Relaxed surfaces of ThCu4Zn (F-43m)

Miller indices refer to the conventional cell with roughly a = 7.2 Å. A slab's termination, or an adsorbate's site, needn't be the most stable one. Unless it was free, the lattice is the bulk crystal's, which may come from another functional.

A (111) slab (16 Cu, 4 Th and 4 Zn atoms), relaxed in r2SCAN with the first 8 atoms held:
24
Lattice="5.073 0 0 -2.5365 4.3934 0 0 0 30.6437" pbc="T T F"
Cu 2.537 1.464 12.444
Th 0 2.929 12.988
Cu 1.247 0.72 14.549
Cu 3.826 0.72 14.549
Cu 2.537 2.953 14.549
Zn 0 2.929 16.094
Cu 0 0 16.586
Th 2.537 1.464 17.13
Zn 2.537 1.464 8.168
Cu 0 2.929 8.368
Th 0 0 8.661
Cu 2.537 0.014 10.421
Cu 1.28 2.19 10.421
Cu 3.793 2.19 10.421
Zn 0 0 11.837
Cu 0 1.485 18.687
Cu -1.251 3.651 18.687
Cu 1.251 3.651 18.687
Zn 2.537 1.464 20.223
Cu 0 2.929 20.702
Th 0 0 21.281
Cu 2.537 0.017 22.783
Cu 1.283 2.188 22.783
Cu 3.79 2.188 22.783

A (111) slab (16 Cu, 4 Th and 4 Zn atoms), relaxed in r2SCAN with the first 8 atoms held:
24
Lattice="5.073 0 0 -2.5365 4.3934 0 0 0 30.6266" pbc="T T F"
Zn 0 0 13.497
Cu 2.537 1.464 13.989
Th 0 2.929 14.532
Cu 1.247 0.72 16.094
Cu 3.826 0.72 16.094
Cu 2.537 2.953 16.094
Zn 0 2.929 17.639
Cu 0 0 18.131
Cu 0 1.454 7.89
Cu -1.277 3.666 7.89
Cu 1.277 3.666 7.89
Zn 2.537 1.464 8.28
Cu 0 2.929 9.887
Th 0 0 10.333
Cu 2.537 0.026 11.959
Cu 1.291 2.184 11.959
Cu 3.782 2.184 11.959
Th 2.537 1.464 18.687
Cu 0 1.477 20.27
Cu -1.257 3.655 20.27
Cu 1.257 3.655 20.27
Zn 2.537 1.464 21.796
Cu 0 2.929 22.307
Th 0 0 22.808

A (311) slab (20 Cu, 5 Th and 5 Zn atoms), relaxed in r2SCAN with the first 11 atoms held:
30
Lattice="5.073 0 0 -2.5365 8.4127 0 0 0 25.629" pbc="T T F"
Cu 0 6.87 11.037
Cu 1.289 2.67 11.073
Cu 3.784 2.67 11.073
Zn 2.537 5.354 11.33
Cu 2.537 0.79 12.136
Th 0 4.589 12.952
Cu 2.537 3.047 13.2
Cu -1.289 7.259 13.236
Cu 1.289 7.259 13.236
Zn 0 1.53 13.493
Cu 2.537 5.379 14.299
Cu 0 0.037 8.031
Th 2.537 3.775 8.656
Zn 2.537 0.474 8.853
Cu 0 2.28 8.905
Cu -1.266 6.483 8.918
Cu 1.266 6.483 8.918
Cu 0 4.595 9.895
Th 0 0.024 10.732
Th 2.537 0.74 15.107
Cu 1.259 3.426 15.404
Cu 3.814 3.426 15.404
Cu 2.537 7.567 15.375
Zn 0 6.068 15.769
Cu 0 1.532 16.626
Th 2.537 5.312 17.369
Cu -1.213 8.038 17.44
Cu 1.213 8.038 17.44
Cu 0 3.778 17.457
Zn 2.537 2.148 17.665

A (100) slab (32 Cu, 8 Th and 8 Zn atoms), relaxed in r2SCAN with the first 20 atoms held:
48
Lattice="5.073 0 0 0 10.146 0 0 0 29.9687" pbc="T T F"
Zn 2.537 0 12.309
Zn 2.537 5.073 12.309
Cu 0 1.247 13.22
Cu 0 3.826 13.22
Cu 0 6.32 13.22
Cu 0 8.899 13.22
Th 2.537 2.537 14.102
Th 2.537 7.61 14.102
Cu 1.247 0 14.984
Cu 3.826 0 14.984
Cu 1.247 5.073 14.984
Cu 3.826 5.073 14.984
Zn 0 2.537 15.896
Zn 0 7.61 15.896
Cu 2.537 1.289 16.808
Cu 2.537 3.784 16.808
Cu 2.537 6.362 16.808
Cu 2.537 8.857 16.808
Th 0 0 17.69
Th 0 5.073 17.69
Cu 1.222 5.073 8.038
Cu 3.851 5.073 8.038
Zn 0 2.797 8.757
Zn 0 7.349 8.757
Cu 2.537 3.65 9.523
Cu 2.537 6.496 9.523
Cu 2.537 1.24 9.628
Cu 2.537 8.906 9.628
Th 0 0 10.395
Th 0 5.073 10.556
Cu 1.299 2.52 11.404
Cu 3.774 2.52 11.404
Cu 1.299 7.626 11.404
Cu 3.774 7.626 11.404
Cu 1.303 2.54 18.583
Cu 3.77 2.54 18.583
Cu 1.303 7.606 18.583
Cu 3.77 7.606 18.583
Zn 2.537 0 19.5
Zn 2.537 5.073 19.458
Cu 0 1.357 20.404
Cu 0 3.87 20.388
Cu 0 6.276 20.388
Cu 0 8.789 20.404
Th 2.537 2.543 21.29
Th 2.537 7.603 21.29
Cu 1.296 0 21.945
Cu 3.777 0 21.945

A (110) slab (20 Cu, 5 Th and 5 Zn atoms), relaxed in r2SCAN:
30
Lattice="5.073 0 0 0 7.1743 0 0 0 28.3444" pbc="T T F"
Cu 0 2.897 8.11
Th 2.537 3.655 9.035
Cu 1.262 0.869 9.121
Cu 3.811 0.869 9.121
Zn 0 5.473 9.066
Cu 2.537 6.239 10.228
Cu 0 2.648 10.491
Zn 2.537 1.801 11.583
Cu 1.268 4.437 11.614
Cu 3.805 4.437 11.614
Th 0 7.116 11.6
Cu 0 2.683 12.911
Cu 2.537 6.274 12.913
Cu 1.286 0.847 14.172
Cu 3.787 0.847 14.172
Th 2.537 3.552 14.172
Zn 0 5.369 14.172
Cu 0 2.683 15.433
Cu 2.537 6.274 15.431
Cu 1.268 4.437 16.73
Cu 3.805 4.437 16.73
Th 0 7.116 16.744
Zn 2.537 1.801 16.761
Cu 0 2.648 17.853
Cu 2.537 6.239 18.116
Cu 1.262 0.869 19.223
Cu 3.811 0.869 19.223
Th 2.537 3.655 19.31
Zn 0 5.473 19.278
Cu 0 2.897 20.234

A (211) slab (28 Cu, 7 Th and 7 Zn atoms), relaxed in r2SCAN with the first 18 atoms held:
42
Lattice="5.073 0 0 0 12.4263 0 0 0 25.1752" pbc="T T F"
Cu 0 6.722 10.739
Cu 2.537 0.543 10.763
Zn 2.537 5.178 10.763
Th 2.537 8.284 10.763
Cu 1.247 10.864 11.507
Cu 3.826 10.864 11.507
Zn 0 1.036 12.228
Cu 2.537 2.58 12.203
Th 0 4.142 12.228
Cu 0 8.828 12.228
Cu 1.289 6.722 12.972
Cu 3.784 6.722 12.972
Th 2.537 0 13.692
Cu 2.537 4.686 13.692
Zn 2.537 9.32 13.692
Cu 0 10.864 13.668
Cu 1.247 2.58 14.436
Cu 3.826 2.58 14.436
Th 2.537 4.198 7.865
Cu 0 2.491 7.972
Cu 2.537 8.845 8.116
Zn 2.537 1.209 8.167
Cu 1.262 6.755 8.581
Cu 3.811 6.755 8.581
Zn 0 9.073 9.038
Cu 0 4.722 9.234
Cu 2.537 10.959 9.244
Th 0 12.304 9.176
Cu 1.282 2.614 10.074
Cu 3.791 2.614 10.074
Cu 2.537 6.65 15.087
Zn 0 5.105 15.231
Th 0 8.308 15.163
Cu 0 0.473 15.294
Cu 1.318 10.905 15.92
Cu 3.755 10.905 15.92
Zn 2.537 0.905 16.459
Cu 0 2.532 16.529
Cu 2.537 8.782 16.545
Th 2.537 4.041 16.721
Cu 1.23 6.669 17.162
Cu 3.843 6.669 17.162

A (331) slab (28 Cu, 7 Th and 7 Zn atoms), relaxed in r2SCAN with the first 16 atoms held:
42
Lattice="5.073 0 0 2.5365 11.0564 0 0 0 26.9526" pbc="T T F"
Cu 2.537 0.01 11.695
Cu 3.826 5.514 11.722
Cu 6.32 5.514 11.722
Zn 2.537 2.91 12.336
Cu 2.537 7.584 12.559
Th 5.073 1.164 12.748
Cu 5.073 4.083 13.341
Cu 3.784 9.587 13.368
Cu 6.362 9.587 13.368
Zn 5.073 6.983 13.982
Cu 2.537 0.601 14.205
Th 2.537 5.237 14.394
Cu 1.289 2.604 15.014
Cu 3.784 2.604 15.014
Cu 2.537 8.156 14.987
Zn 0 0 15.628
Th 5.073 0.047 7.938
Cu 5.073 2.991 8.564
Cu 3.791 8.488 8.577
Cu 6.355 8.488 8.577
Zn 5.073 5.823 9.172
Cu 5.073 10.541 9.236
Th 2.537 4.053 9.318
Cu 2.537 6.867 9.937
Cu 1.295 1.448 10.089
Cu 3.778 1.448 10.089
Zn 2.537 9.902 10.718
Cu 5.073 3.514 10.966
Th 5.073 8.114 11.104
Cu 5.073 4.732 15.814
Th 5.073 9.292 16.03
Cu 2.537 1.141 16.553
Cu 3.765 6.698 16.759
Cu 6.381 6.698 16.759
Cu 2.537 8.71 17.629
Th 5.073 2.392 17.663
Zn 2.537 4.392 17.676
Cu 5.073 5.27 18.157
Cu 3.811 10.729 18.255
Cu 6.335 10.729 18.255
Zn 5.073 8.184 18.618
Cu 2.537 1.87 18.841

A (210) slab (28 Cu, 7 Th and 7 Zn atoms), relaxed in r2SCAN with the first 16 atoms held:
42
Lattice="7.1743 0 0 -3.5872 8.0211 0 0 0 26.8761" pbc="T T F"
Zn 1.794 0.802 11.426
Cu 0.882 3.603 11.807
Cu 2.705 7.6 11.834
Th 0 6.417 12.228
Cu 4.469 1.21 12.649
Cu 2.705 5.234 12.623
Zn -1.794 4.011 13.03
Cu 2.705 2.788 13.438
Cu -2.705 6.811 13.412
Th 0 1.604 13.832
Cu 2.705 0.421 14.227
Cu 0.882 4.418 14.253
Zn 1.794 7.219 14.635
Cu 4.469 1.999 15.016
Cu -0.882 5.996 15.042
Th 3.587 4.813 15.437
Cu 2.788 3.627 8.079
Zn 5.406 2.748 8.455
Cu 4.447 5.24 8.744
Cu 2.699 1.253 8.79
Th 7.15 0.023 9.004
Cu 0.801 2.832 9.324
Cu -0.885 6.871 9.46
Zn 1.587 5.535 9.639
Cu 4.54 0.329 10.128
Cu -0.814 4.467 10.149
Th 3.554 3.251 10.643
Cu -0.869 2.021 11.005
Cu -2.697 6.083 11.07
Cu -0.851 3.595 15.819
Cu -2.722 7.573 15.824
Zn 1.824 2.375 16.238
Cu 0.886 5.183 16.537
Cu 6.203 1.119 16.654
Th 3.57 0.029 17.205
Cu 4.523 2.899 17.423
Cu 2.686 6.744 17.553
Zn -1.911 5.627 17.976
Cu 0.832 0.315 18.08
Cu 2.677 4.311 18.113
Th -0.029 3.068 18.566
Cu 0.623 5.761 18.824

A (111) slab (8 Cu, 2 Th and 2 Zn atoms), relaxed in RPBE with the first 6 atoms held:
12
Lattice="5.1765 0 0 -2.5883 4.483 0 0 0 22.4957" pbc="T T F"
Cu 2.588 0.021 10.459
Cu 1.312 2.231 10.459
Cu 3.864 2.231 10.459
Zn 0 0 12.037
Cu 2.588 1.494 12.542
Th 0 2.989 13.093
Zn 2.588 1.494 8.082
Cu 0 2.989 8.346
Th 0 0 8.762
Cu 1.278 0.738 14.66
Cu 3.899 0.738 14.66
Cu 2.588 3.008 14.66

A (111) slab (8 Cu, 2 Th and 2 Zn atoms), relaxed in RPBE with the first 6 atoms held:
12
Lattice="5.1765 0 0 -2.5883 4.483 0 0 0 22.4957" pbc="T T F"
Cu 1.278 0.738 6.586
Cu 3.899 0.738 6.586
Cu 2.588 3.008 6.586
Th 0 2.989 8.152
Cu 2.588 1.494 8.703
Zn 0 0 9.209
Cu 2.588 0.008 10.764
Cu 1.301 2.238 10.764
Cu 3.875 2.238 10.764
Th 0 0 12.469
Cu 0 2.989 12.891
Zn 2.588 1.494 13.135

A (111) slab with C added as an adsorbate (1 C, 8 Cu, 2 Th and 2 Zn atoms), relaxed in RPBE with the first 6 atoms held:
13
Lattice="5.1765 0 0 -2.5883 4.483 0 0 0 22.4957" pbc="T T F"
Cu 1.278 0.738 6.586
Cu 3.899 0.738 6.586
Cu 2.588 3.008 6.586
Th 0 2.989 8.152
Cu 2.588 1.494 8.703
Zn 0 0 9.209
Cu 1.188 2.176 10.745
Cu -0.11 4.424 10.745
Cu 3.755 2.167 10.8
Th 2.485 4.423 12.563
C 3.839 2.216 12.818
Cu 0.182 3.093 13.544
Zn 2.299 1.326 13.713

A (111) slab (8 Cu, 2 Th and 2 Zn atoms), relaxed in RPBE with the first 6 atoms held:
12
Lattice="5.1765 0 0 -2.5883 4.483 0 0 0 22.4957" pbc="T T F"
Zn 2.588 1.494 6.832
Cu 0 2.989 7.096
Th 0 0 7.512
Cu 2.588 0.021 9.209
Cu 1.312 2.231 9.209
Cu 3.864 2.231 9.209
Zn 2.588 4.481 10.678
Cu 2.59 1.496 11.29
Th 0.001 2.989 11.887
Cu 1.282 0.739 13.433
Cu 3.902 0.739 13.434
Cu 2.591 3.008 13.432
